Relaxed structures: Al0.6875Ga0.3125P/In0.125Al0.5625Ga0.3125P on GaP(110)

Each layer is strained to the substrate's lattice, and an alloy is one quasirandom cell.

Bulk In0.125Al0.5625Ga0.3125P, strained in its (110) plane (9 Al, 5 Ga, 2 In and 16 P atoms), relaxed in r2SCAN+rVV10:
32
Lattice="7.6863 0 0 0 10.87 0 0 0 7.852" pbc="T T T"
P 5.764 4.071 0.98
Ga 3.86 5.464 0.995
Ga 7.67 5.467 0.993
P 2.014 9.416 0.981
P 5.671 9.391 0.988
Al 3.858 10.851 0.994
In 7.673 10.864 1.001
P 1.922 4.152 1.076
P 3.842 1.349 2.943
P 7.675 6.808 2.944
P 0.001 1.438 3.047
Al 1.938 2.752 2.958
Al 5.747 2.751 2.959
P 3.856 6.785 2.955
Al 1.936 8.135 2.959
Al 5.753 8.136 2.957
P 1.928 4.178 4.807
P 5.749 4.094 4.909
Al 3.856 5.471 4.897
Ga 7.665 5.47 4.894
P 1.923 9.498 4.91
P 5.765 9.474 4.895
Al 3.858 10.854 4.895
Al 7.672 10.852 4.892
P 7.593 1.353 6.773
P 3.938 1.266 6.872
In 1.943 2.761 6.855
Ga 5.746 2.753 6.856
P 0 6.784 6.869
P 3.847 6.761 6.863
Ga 1.936 8.129 6.858
Al 5.753 8.133 6.855

A superlattice of the two layers (40 Al, 20 Ga, 4 In and 64 P atoms), relaxed in r2SCAN:
128
Lattice="7.6863 0 0 0 10.87 0 0 0 31.1704" pbc="T T T"
P 5.765 4.075 0.935
P 1.922 9.504 0.942
Al 3.863 5.47 0.969
Al 7.669 5.469 0.956
P 5.766 9.471 0.974
Al 3.861 10.845 0.957
Al 7.67 10.844 0.986
P 1.923 4.164 1.078
P 0.001 1.361 2.896
P 3.843 1.356 2.881
Al 1.924 2.727 2.932
Al 5.764 2.726 2.882
P 3.85 6.805 2.912
P 7.68 6.803 2.902
Al 1.921 8.16 2.889
Ga 5.765 8.16 2.928
Ga 0.001 0.009 4.833
Al 3.841 0.016 4.83
P 5.766 4.078 4.822
Al 0 5.446 4.832
Ga 3.845 5.445 4.837
P 1.923 9.516 4.824
P 5.763 9.527 4.843
P 1.922 4.081 4.858
P 0 1.367 6.761
P 3.844 1.363 6.769
Al 1.924 2.728 6.782
Al 5.764 2.729 6.76
P -0.001 6.797 6.767
P 3.845 6.8 6.766
Ga 1.922 8.161 6.759
Ga 5.766 8.163 6.767
Al 0 0.003 8.683
Al 3.843 0.005 8.702
P 1.921 4.086 8.71
P 5.766 4.081 8.699
Al 3.846 5.448 8.702
Al 7.685 5.451 8.708
P 1.922 9.513 8.698
P 5.765 9.516 8.701
P 0 1.356 10.612
P 3.843 1.353 10.645
Al 1.922 2.721 10.635
Al 5.763 2.722 10.635
P 0 6.803 10.644
P 3.842 6.813 10.628
Al 1.918 8.17 10.641
Ga 5.766 8.168 10.638
Ga 7.684 0.001 12.543
P 1.927 4.095 12.549
Ga 3.844 5.449 12.547
Al 3.842 0.007 12.59
P 5.758 4.089 12.561
Al 7.683 5.449 12.578
P 1.922 9.509 12.588
P 5.762 9.509 12.581
P 7.685 1.449 14.39
P 3.842 1.361 14.53
Al 1.939 2.753 14.48
Al 5.745 2.754 14.503
P 3.843 6.757 14.497
P 7.685 6.784 14.527
Ga 1.934 8.128 14.511
Ga 5.75 8.127 14.497
In 0.001 0.021 16.447
P 1.917 4.065 16.438
P 5.67 9.432 16.449
Al 3.84 0.005 16.47
P 5.766 4.064 16.476
Ga 3.841 5.429 16.455
Ga 7.685 5.437 16.471
P 2.014 9.421 16.473
P 3.842 1.346 18.429
Al 1.936 2.745 18.395
Al 5.748 2.744 18.446
P 3.849 6.77 18.406
P 7.68 6.796 18.406
Al 1.935 8.129 18.436
Al 5.751 8.13 18.397
P 0 1.431 18.522
P 1.929 4.174 20.248
P 5.764 9.455 20.35
P 5.748 4.09 20.387
Al 3.856 5.468 20.358
Ga 7.665 5.466 20.361
P 1.923 9.49 20.383
Al 3.86 10.84 20.365
Al 7.669 10.839 20.362
P 7.593 1.339 22.248
P 3.94 1.256 22.336
Ga 5.748 2.742 22.327
In 1.944 2.752 22.301
P 0.001 6.778 22.334
P 3.846 6.754 22.329
Ga 1.936 8.123 22.328
Al 5.753 8.125 22.318
P 5.766 4.062 24.298
Ga 3.859 5.453 24.312
Ga 7.671 5.458 24.304
P 2.016 9.41 24.302
P 5.672 9.384 24.305
Al 3.859 10.844 24.309
In 7.675 10.861 24.342
P 1.921 4.139 24.384
P 3.843 1.349 26.249
Al 5.748 2.749 26.278
Al 1.94 2.753 26.28
P 3.857 6.765 26.279
P 7.676 6.798 26.251
Al 1.939 8.122 26.271
Al 5.751 8.125 26.271
P 0.002 1.44 26.393
P 1.928 4.162 28.148
P 5.756 4.079 28.233
Al 3.859 5.466 28.235
Ga 7.668 5.464 28.198
P 1.922 9.5 28.205
P 5.766 9.476 28.199
Al 3.858 10.85 28.19
Al 7.674 10.851 28.24
P 3.938 1.261 30.16
P 7.593 1.261 30.202
In 1.921 2.726 30.194
Ga 5.767 2.715 30.167
P 3.845 6.8 30.182
P 7.685 6.79 30.16
Ga 1.919 8.159 30.161
Al 5.767 8.161 30.172
